Relaxed point defects in Ge3Si2Hf5O20 (I-4)

Each is one defect in a periodic cell, named by the atoms that it adds and removes. Nearby atoms may have rearranged, and its site needn't be the most stable one. Unless it was free, the lattice is the bulk crystal's, which may come from another functional.

One interstitial H atom (Ge6HHf10O40Si4, net moment 1 μB), relaxed in r2SCAN with the lattice free:
61
Lattice="5.3564 -5.4513 5.2521 5.3504 5.4238 5.23 -21.4401 0.0337 -10.4548" pbc="T T T"
O -19.898 0.182 -9.63
O -15.971 -1.516 -6.969
O -16.224 1.575 -7.02
O -14.112 0.322 -5.992
Si -13.939 -1.087 -5.174
Hf -10.706 -0.004 -5.193
Hf -15.012 2.106 -5.156
O -13.25 3.106 -4.471
O -12.51 -0.908 -4.352
O -11.338 1.254 -3.466
O -13.46 -3.132 -3.425
O -10.155 -1.151 -3.444
Hf -11.806 -2.128 -2.608
Ge -12.847 1.116 -2.557
Hf -9.674 2.255 -2.6
Ge -10.729 5.434 -2.606
Ge -8.554 -0.939 -2.531
H -9.422 -3.182 -2.309
O -8.59 -2.97 -1.838
O -6.264 1.695 -1.762
O -8.685 0.701 -1.746
O -6.291 -3.606 -0.838
O -10.545 -1.579 -0.824
O -6.61 -0.727 -0.825
O -4.113 0.711 -0.796
O -10.934 1.549 -0.837
O -8.396 2.935 -0.778
Si -6.447 -2.172 -0.005
Hf -3.242 -1.099 0.019
Ge -10.716 -0.008 -0.02
Hf -7.481 1.129 0.014
Si -4.267 2.177 -0.014
O -3.58 -4.513 0.836
O -5.02 -2.003 0.82
O -5.692 2.025 0.833
O -2.834 2.32 0.797
O -1.493 -0.206 0.859
O -1.637 4.49 1.742
O -2.614 -2.302 1.804
O 0.468 -2.041 1.778
O -6.895 -0.137 1.774
O -3.821 0.1 1.808
O -0.44 2.009 1.751
Ge -1.062 -2.221 2.648
Hf 2.151 -1.072 2.615
Hf -2.044 0.952 2.612
Ge 1.084 2.161 2.637
Hf 0.004 5.403 2.619
O 3.08 -2.762 3.445
O -1.175 -0.678 3.517
O 1.173 0.598 3.466
O 0.957 3.724 3.464
O 0.921 -1.819 4.45
O 3.371 -0.348 4.412
O 3.025 2.528 4.429
Si 3.194 1.086 5.236
Hf 4.256 -2.151 5.269
O 6.074 -1.283 6.104
O 4.631 1.242 6.062
O 7.039 0.941 7.054
O 8.739 -0.471 8.749
